Relaxed surfaces of ThCa3Sc8O16 (P21)

Miller indices refer to the conventional cell with roughly a = 6.3 Å, b = 11.2 Å, c = 9.5 Å, beta = 90.0°. A slab's termination, or an adsorbate's site, needn't be the most stable one. Unless it was free, the lattice is the bulk crystal's, which may come from another functional.

A (001) slab (12 Ca, 64 O, 32 Sc and 4 Th atoms), relaxed in r2SCAN:
112
Lattice="6.2966 0 0 0 11.1801 0 0 0 34.5862" pbc="T T F"
Ca 3.935 1.746 7.935
Th 0.787 1.814 7.873
O 2.297 3.432 8.311
O 5.575 3.432 8.311
O 2.309 0.337 9.004
O 5.562 0.338 9.004
Sc 3.936 4.331 9.497
Sc 0.788 4.425 9.542
O 3.935 6.332 9.454
O 0.788 6.401 9.458
Sc 0.788 10.019 9.547
Sc 3.935 10.055 9.504
O 2.383 8.892 10.048
O 5.488 8.892 10.046
O 0.788 2.386 10.418
O 3.934 2.418 10.478
Sc 2.374 6.871 10.608
Sc 5.499 6.868 10.612
O 2.352 4.73 10.944
O 5.519 4.728 10.939
Sc 2.37 1.23 11.011
Sc 5.501 1.236 11.012
O 3.937 10.939 11.328
O 0.786 10.93 11.364
O 0.78 7.523 12.139
O 3.942 7.51 12.136
Ca 5.506 9.405 12.446
Ca 0.789 3.902 12.542
Ca 3.934 3.888 12.539
Ca 2.363 9.39 12.473
O 2.359 1.939 12.971
O 5.51 1.944 12.974
O 2.357 5.281 13.776
O 5.515 5.271 13.761
Sc 0.799 6.76 14.049
Sc 3.925 6.756 14.046
O 0.779 10.312 14.12
O 3.941 10.333 14.124
Sc 0.79 1.204 14.188
Sc 3.929 1.253 14.269
O 2.366 7.967 14.683
O 5.507 7.928 14.782
O 3.919 3.125 15.185
O 0.802 3.082 15.269
Sc 2.367 9.869 15.542
Sc 5.503 9.932 15.522
Sc 5.495 4.357 15.638
O 2.341 0.798 15.71
O 5.527 0.834 15.715
Sc 2.376 4.415 15.686
O 0.766 5.843 16.093
O 3.958 5.842 16.091
O 0.787 9.22 16.892
O 3.941 9.216 16.884
Ca 2.366 7.326 17.243
Th 5.511 7.309 17.229
Ca 3.938 1.736 17.344
Th 0.793 1.719 17.357
O 2.363 3.626 17.702
O 5.517 3.63 17.694
O 2.346 0.252 18.495
O 5.538 0.253 18.493
O 0.777 6.424 18.871
O 3.963 6.388 18.876
Sc 0.809 9.947 18.948
Sc 3.928 10.005 18.9
Sc 3.937 4.279 19.045
Sc 0.801 4.342 19.064
O 5.503 8.672 19.317
O 2.385 8.715 19.401
O 0.797 2.338 19.804
O 3.939 2.377 19.903
Sc 2.375 6.843 20.317
Sc 5.515 6.794 20.398
Sc 2.379 1.166 20.54
Sc 5.506 1.17 20.537
O 2.363 4.743 20.462
O 5.525 4.722 20.466
O 0.789 10.861 20.825
O 3.948 10.871 20.81
O 0.794 7.534 21.612
O 3.945 7.529 21.615
Ca 2.37 9.478 22.047
Ca 5.516 9.492 22.044
Ca 0.799 3.815 22.14
Ca 3.941 3.8 22.113
O 5.524 1.933 22.447
O 2.362 1.92 22.451
O 5.518 5.34 23.222
O 2.367 5.349 23.258
Sc 0.803 6.826 23.575
Sc 3.935 6.82 23.575
O 0.785 10.318 23.647
O 3.952 10.32 23.642
Sc 0.806 1.278 23.974
Sc 3.931 1.281 23.978
O 2.37 8.008 24.108
O 5.516 7.976 24.168
O 0.816 3.302 24.54
O 3.921 3.302 24.538
Sc 5.516 4.429 25.039
Sc 5.517 10.015 25.044
O 2.369 0.742 25.132
O 5.516 0.811 25.129
Sc 2.369 4.465 25.083
Sc 2.368 9.921 25.09
O 0.742 5.928 25.582
O 3.995 5.927 25.583
O 0.73 9.022 26.275
O 4.008 9.022 26.275
Ca 2.369 7.336 26.651
Th 5.517 7.404 26.714

A (001) slab (12 Ca, 64 O, 32 Sc and 4 Th atoms), relaxed in r2SCAN:
112
Lattice="6.2966 0 0 0 11.1801 0 0 0 34.5535" pbc="T T F"
Ca 0.779 3.818 7.946
Ca 3.928 3.806 7.962
O 2.351 2.129 8.324
O 5.504 2.131 8.332
O 2.347 5.247 9
O 5.511 5.24 8.995
Sc 0.784 1.226 9.328
Sc 3.92 1.279 9.435
Sc 0.795 6.704 9.423
Sc 3.916 6.715 9.407
O 0.785 10.393 9.373
O 3.92 10.436 9.409
O 2.358 7.867 9.995
O 5.502 7.848 10.082
O 3.915 3.137 10.492
Sc 2.353 9.883 10.528
Sc 5.5 9.938 10.509
O 0.792 3.105 10.553
O 2.312 0.819 10.946
O 5.54 0.836 10.939
Sc 5.485 4.35 10.933
Sc 2.374 4.387 10.963
O 3.944 5.85 11.316
O 0.765 5.851 11.322
O 0.754 9.232 12.116
O 3.96 9.22 12.104
Ca 2.357 7.37 12.447
Th 0.784 1.697 12.528
Ca 3.93 1.733 12.538
Th 5.501 7.377 12.485
O 2.356 3.636 12.947
O 5.507 3.624 12.941
O 2.347 0.282 13.736
O 5.522 0.289 13.738
O 0.772 6.449 14.097
O 3.952 6.417 14.102
Sc 0.804 9.972 14.14
Sc 3.918 10.026 14.089
Sc 3.929 4.3 14.275
Sc 0.792 4.351 14.281
O 5.497 8.707 14.587
O 2.376 8.751 14.668
O 0.789 2.368 15.036
O 3.93 2.414 15.148
Sc 2.365 6.853 15.544
Sc 5.509 6.806 15.642
Sc 2.372 1.18 15.706
Sc 5.497 1.184 15.696
O 5.52 4.743 15.704
O 2.351 4.76 15.699
O 3.939 10.898 16.041
O 0.782 10.896 16.064
O 0.785 7.534 16.886
O 3.94 7.533 16.887
Ca 2.366 9.448 17.211
Ca 5.504 9.48 17.205
Ca 0.793 3.89 17.348
Ca 3.931 3.858 17.343
O 2.357 1.943 17.667
O 5.512 1.944 17.668
O 2.357 5.308 18.513
O 5.515 5.306 18.49
Sc 3.925 6.77 18.847
O 0.777 10.333 18.85
Sc 0.788 1.215 18.911
Sc 0.8 6.774 18.858
O 3.945 10.35 18.855
Sc 3.932 1.263 19.009
O 2.366 8.004 19.406
O 5.507 7.958 19.517
O 3.92 3.161 19.885
O 0.8 3.117 19.966
Sc 2.368 9.89 20.279
Sc 5.505 9.941 20.272
Sc 5.493 4.382 20.413
O 2.345 0.827 20.451
O 5.525 0.858 20.457
Sc 2.379 4.436 20.464
O 0.775 5.879 20.815
O 3.95 5.872 20.817
O 0.789 9.214 21.612
O 3.941 9.226 21.606
Ca 2.366 7.324 22.015
Th 5.512 7.287 22.026
Th 0.796 1.787 22.069
Ca 3.94 1.78 22.107
O 2.336 3.63 22.45
O 5.543 3.642 22.438
O 2.353 0.26 23.237
O 5.531 0.261 23.231
O 0.757 6.426 23.614
O 3.984 6.409 23.607
Sc 0.812 9.94 23.62
Sc 3.923 9.977 23.59
Sc 0.797 4.347 24.044
Sc 3.943 4.293 24.025
O 5.505 8.695 24
O 2.382 8.727 24.061
O 0.794 2.258 24.472
O 3.939 2.277 24.558
Sc 2.38 1.125 25.146
Sc 5.501 1.114 25.13
O 2.377 4.846 25.145
Sc 2.377 6.869 25.118
O 5.512 4.803 25.18
Sc 5.513 6.816 25.226
O 0.786 10.83 25.559
O 3.949 10.837 25.554
O 0.793 7.721 26.222
O 3.946 7.719 26.229
Ca 2.369 9.396 26.591
Ca 5.517 9.408 26.607

A (010) slab (6 Ca, 32 O, 16 Sc and 2 Th atoms), relaxed in r2SCAN with the first 24 atoms held:
56
Lattice="6.2966 0 0 0.0076 9.5101 0 0 0 26.0981" pbc="T T F"
O 0.776 1.582 11.075
O 3.945 1.587 11.061
Sc 5.504 3.021 11.44
Sc 0.811 6.411 11.425
Sc 3.924 6.376 11.38
Sc 2.368 3.029 11.497
Ca 2.371 9.467 11.949
Ca 5.513 9.461 11.917
O 0.796 4.389 12.168
O 3.934 4.381 12.162
O 2.382 6.94 12.649
O 5.505 6.836 12.698
O 2.365 2.178 13.4
O 5.509 2.29 13.444
O 0.79 9.146 13.854
O 3.95 9.146 13.853
Ca 2.365 4.723 14.056
Th 5.511 4.728 14.063
Sc 0.801 1.59 14.62
Sc 3.924 1.581 14.621
Sc 2.372 7.809 14.554
Sc 5.516 7.89 14.596
O 0.782 6.342 14.944
O 3.958 6.35 14.98
O 0.796 6.979 8.028
O 3.94 7.113 8
Ca 3.942 4.954 8.438
O 2.387 0.389 8.622
O 5.481 0.39 8.624
Th 0.792 4.816 8.568
Sc 3.932 1.592 9.006
Sc 2.398 7.884 8.959
Sc 5.487 7.88 8.962
Sc 0.787 1.464 9.08
O 2.293 3.129 9.274
O 5.576 3.139 9.251
O 2.352 5.854 10.011
O 5.532 5.853 10.011
O 3.951 8.238 10.545
O 0.785 8.265 10.545
O 0.76 3.539 15.421
O 3.968 3.535 15.421
O 2.363 1.133 15.978
O 5.511 1.105 15.978
O 2.364 7.894 16.738
O 5.523 7.897 16.757
Sc 0.803 6.331 16.999
Sc 3.934 6.336 17.022
Sc 2.365 3.089 17.099
Sc 5.512 3.058 17.12
O 5.517 5.143 17.292
Ca 0.794 0.128 17.375
Ca 3.932 0.13 17.378
O 2.367 5.153 17.386
O 0.799 2.288 18.007
O 3.929 2.288 18.009

A (011) slab (12 Ca, 64 O, 32 Sc and 4 Th atoms), relaxed in r2SCAN with the first 46 atoms held:
112
Lattice="6.2966 0 0 0.0076 14.6778 0 0 0 30.0726" pbc="T T F"
O 5.516 4.828 12.041
Ca 0.791 2.992 12.086
Ca 3.933 2.963 12.103
O 2.356 4.838 12.054
Sc 5.504 14.548 12.589
Sc 2.38 14.553 12.597
Sc 3.924 11.758 12.936
Sc 0.811 11.746 12.991
Ca 2.365 8.648 13.411
Th 5.511 8.646 13.419
O 0.772 6.761 13.483
O 3.952 6.76 13.481
O 2.354 1.721 13.581
O 5.514 1.72 13.581
O 0.788 13.686 13.828
O 3.948 13.676 13.816
Sc 5.493 5.343 14.091
Sc 2.38 5.399 14.088
O 5.505 11.052 14.14
O 2.382 11.156 14.188
O 3.922 4.067 14.481
O 0.799 4.097 14.592
Sc 0.788 1.969 15.019
Sc 3.932 2.053 15.054
O 0.782 9.021 15.219
O 3.958 8.998 15.248
Ca 5.513 13.348 15.633
Ca 2.371 13.327 15.659
O 2.37 6.096 16.114
O 5.508 6.086 16.112
Sc 2.372 10.268 16.084
Sc 5.516 10.289 16.173
O 0.776 0.368 16.331
O 3.945 0.382 16.325
O 2.347 2.674 16.441
O 5.522 2.707 16.423
O 0.79 11.668 16.648
O 3.95 11.669 16.648
Sc 0.8 7.527 16.682
Sc 3.936 7.479 16.714
Th 0.793 4.423 17.082
Ca 3.939 4.432 17.081
O 2.36 8.745 17.529
O 5.528 8.737 17.542
Sc 2.368 0.983 17.706
Sc 5.504 1.023 17.663
Sc 3.928 10.537 7.979
O 0.788 2.995 8.195
O 3.938 2.973 8.206
Ca 2.359 7.32 8.69
Ca 5.517 7.322 8.693
Sc 2.366 3.995 8.907
Sc 5.508 3.997 8.919
O 2.518 11.452 9.013
O 5.367 11.47 8.982
O 2.345 14.632 9.055
O 5.543 14.635 9.056
O 3.951 9.019 9.176
O 0.785 5.568 9.337
O 0.785 8.855 9.273
Sc 0.788 1.35 9.44
Sc 3.937 1.314 9.429
O 3.944 5.555 9.358
Th 0.798 12.877 9.705
Ca 3.946 13.094 9.951
O 2.355 2.578 10.34
O 5.519 2.569 10.341
Sc 5.653 9.825 10.404
Sc 2.246 9.765 10.466
O 2.386 7.513 11.084
O 5.497 7.542 11.168
O 0.791 0.365 11.371
O 3.932 0.455 11.399
Sc 0.807 6.224 11.394
Sc 3.925 6.201 11.393
O 2.363 12.561 11.675
O 5.527 12.562 11.669
O 3.97 9.907 11.954
O 0.795 9.756 12.125
O 2.384 13.637 18.222
O 0.797 6.414 18.418
O 5.506 13.697 18.394
O 3.943 6.569 18.533
Sc 3.932 12.346 18.634
Sc 0.812 12.409 18.641
O 2.318 4.008 18.882
O 5.573 4.01 18.869
O 0.785 1.271 19.106
O 3.942 1.274 19.107
Ca 0.802 9.221 19.181
O 2.352 11.066 19.324
O 5.536 11.053 19.308
Ca 3.948 9.026 19.642
Sc 2.384 5.995 19.869
Sc 5.506 5.984 19.867
Sc 3.902 3.232 20.3
Sc 0.82 3.277 20.402
Ca 2.365 0.236 20.632
Th 5.515 0.17 20.637
O 2.198 7.943 20.63
O 5.7 7.943 20.635
O 0.787 13.021 20.733
O 3.949 13.017 20.739
O 0.797 5.245 20.948
O 3.944 5.152 20.854
O 5.507 2.273 21.222
O 2.368 2.368 21.227
Sc 2.394 11.534 21.317
Sc 5.5 11.471 21.335
O 3.926 10.399 21.669
O 0.81 10.241 21.754
Sc 0.804 8.244 21.894
